Relaxed surfaces of Ni4Nb2O9 (Pbcn)

Miller indices refer to the conventional cell with roughly a = 8.8 Å, b = 5.1 Å, c = 14.3 Å. A slab's termination, or an adsorbate's site, needn't be the most stable one. Unless it was free, the lattice is the bulk crystal's, which may come from another functional.

A (100) slab with F added as an adsorbate (1 F, 8 Nb, 16 Ni and 36 O atoms, net moment 1 μB), relaxed in r2SCAN with the first 30 atoms held:
61
Lattice="5.0557 0 0 0 14.3163 0 0 0 22.0906" pbc="T T F"
O 1.496 6.011 6.083
O 3.559 13.169 6.083
O 1.31 1.426 6.295
O 3.212 3.606 6.309
O 3.746 8.584 6.295
O 1.843 10.764 6.309
Ni 4.863 2.683 6.433
Ni 5.042 7.132 6.364
Ni 0.192 9.841 6.433
Ni 0.013 14.29 6.364
Nb 2.46 5.075 7.296
Nb 2.595 12.233 7.296
O 4.058 1.195 7.549
O 0.998 8.354 7.549
O 0.933 3.624 7.654
O 4.148 5.961 7.653
O 4.123 10.783 7.654
O 0.908 13.119 7.653
Nb 2.354 2.078 7.823
Nb 2.702 9.236 7.823
O 3.148 3.576 8.903
O 1.908 10.734 8.903
O 1.59 1.055 9.133
Ni 4.936 4.51 9.08
O 1.619 5.799 9.066
Ni 0.052 7.118 9.09
O 3.466 8.213 9.133
Ni 0.119 11.668 9.08
O 3.437 12.957 9.066
Ni 5.004 14.276 9.09
O 0.897 8.252 10.425
Ni 2.546 14.201 10.421
O 4.177 1.043 10.493
Ni 2.4 4.564 10.535
Ni 2.563 7.164 10.508
Ni 2.565 11.652 10.517
O 0.873 12.978 10.494
O 0.627 3.48 10.628
O 4.138 5.787 10.588
O 4.355 10.773 10.663
Nb 0.052 9.212 11.732
Nb 4.781 2.251 11.77
O 1.574 6.016 11.767
O 1.486 10.774 11.901
O 3.404 8.381 12.036
O 3.317 13.142 11.974
O 3.408 3.7 12.089
Nb 4.991 12.181 12.254
Nb 4.969 5.285 12.49
O 3.279 1.369 12.912
Ni 2.161 14.297 12.921
Ni 2.105 2.653 13.037
O 0.879 1.291 13.115
O 0.619 3.633 13.223
Ni 2.583 9.839 13.157
Ni 2.231 7.123 13.277
O 1.035 8.663 13.279
O 4.23 10.784 13.254
O 0.983 13.059 13.441
O 3.762 6.088 13.497
F 1.049 5.924 14.184

A (100) slab with F added as an adsorbate (1 F, 8 Nb, 16 Ni and 36 O atoms, net moment 1 μB), relaxed in r2SCAN with the first 30 atoms held:
61
Lattice="5.0557 0 0 0 14.3163 0 0 0 22.0906" pbc="T T F"
O 1.496 6.011 6.083
O 3.559 13.169 6.083
O 1.31 1.426 6.295
O 3.212 3.606 6.309
O 3.746 8.584 6.295
O 1.843 10.764 6.309
Ni 4.863 2.683 6.433
Ni 5.042 7.132 6.364
Ni 0.192 9.841 6.433
Ni 0.013 14.29 6.364
Nb 2.46 5.075 7.296
Nb 2.595 12.233 7.296
O 4.058 1.195 7.549
O 0.998 8.354 7.549
O 0.933 3.624 7.654
O 4.148 5.961 7.653
O 4.123 10.783 7.654
O 0.908 13.119 7.653
Nb 2.354 2.078 7.823
Nb 2.702 9.236 7.823
O 3.148 3.576 8.903
O 1.908 10.734 8.903
O 1.59 1.055 9.133
Ni 4.936 4.51 9.08
O 1.619 5.799 9.066
Ni 0.052 7.118 9.09
O 3.466 8.213 9.133
Ni 0.119 11.668 9.08
O 3.437 12.957 9.066
Ni 5.004 14.276 9.09
O 4.118 1.064 10.45
O 1.005 8.238 10.414
Ni 2.436 0.006 10.521
Ni 2.413 4.507 10.524
O 4.126 5.729 10.519
Ni 2.618 7.127 10.517
Ni 2.613 11.705 10.471
O 0.856 12.991 10.482
O 4.424 10.705 10.636
O 0.626 3.59 10.692
Nb 4.873 2.038 11.806
Nb 0.198 9.216 11.784
O 3.317 13.081 11.774
O 3.427 3.596 11.943
O 3.736 8.146 11.926
O 1.574 10.947 11.921
O 1.613 6.011 11.993
O 1.523 1.159 12.066
Nb 4.993 12.207 12.248
Nb 5.019 5.078 12.3
Ni 2.338 2.598 13.131
Ni 2.607 7.269 13.21
O 4.397 10.605 13.187
O 3.808 1.353 13.267
O 0.702 3.557 13.255
O 1.453 8.812 13.267
Ni 2.475 14.018 13.306
O 0.716 13.288 13.432
O 4.023 5.976 13.504
Ni 2.506 10.562 13.557
F 2.951 12.364 14.315

A (100) slab (8 Nb, 16 Ni and 36 O atoms), relaxed in r2SCAN with the first 30 atoms held:
60
Lattice="5.0557 0 0 0 14.3163 0 0 0 22.0906" pbc="T T F"
O 1.496 6.011 6.083
O 3.559 13.169 6.083
O 1.31 1.426 6.295
O 3.212 3.606 6.309
O 3.746 8.584 6.295
O 1.843 10.764 6.309
Ni 4.863 2.683 6.433
Ni 5.042 7.132 6.364
Ni 0.192 9.841 6.433
Ni 0.013 14.29 6.364
Nb 2.46 5.075 7.296
Nb 2.595 12.233 7.296
O 4.058 1.195 7.549
O 0.998 8.354 7.549
O 0.933 3.624 7.654
O 4.148 5.961 7.653
O 4.123 10.783 7.654
O 0.908 13.119 7.653
Nb 2.354 2.078 7.823
Nb 2.702 9.236 7.823
O 3.148 3.576 8.903
O 1.908 10.734 8.903
O 1.59 1.055 9.133
Ni 4.936 4.51 9.08
O 1.619 5.799 9.066
Ni 0.052 7.118 9.09
O 3.466 8.213 9.133
Ni 0.119 11.668 9.08
O 3.437 12.957 9.066
Ni 5.004 14.276 9.09
O 0.979 8.242 10.433
O 4.115 1.054 10.459
Ni 2.407 4.509 10.512
O 4.152 5.772 10.517
Ni 2.597 7.106 10.498
Ni 2.635 11.667 10.517
O 0.885 12.966 10.533
Ni 2.47 14.28 10.502
O 0.625 3.573 10.689
O 4.419 10.72 10.683
Nb 0.137 9.217 11.732
Nb 4.875 2.087 11.767
O 3.457 3.626 11.935
O 3.41 13.115 11.934
O 1.523 1.193 12.038
O 1.612 5.99 11.965
O 3.655 8.183 11.953
O 1.554 10.838 11.965
Nb 4.99 5.088 12.302
Nb 0.051 12.241 12.289
Ni 2.33 2.683 13.153
Ni 2.565 7.186 13.214
Ni 2.524 14.296 13.227
O 3.828 1.42 13.296
O 0.678 3.602 13.277
O 1.325 8.677 13.287
O 4.297 10.739 13.275
Ni 2.572 10.085 13.39
O 4.021 5.991 13.534
O 0.994 13.179 13.514
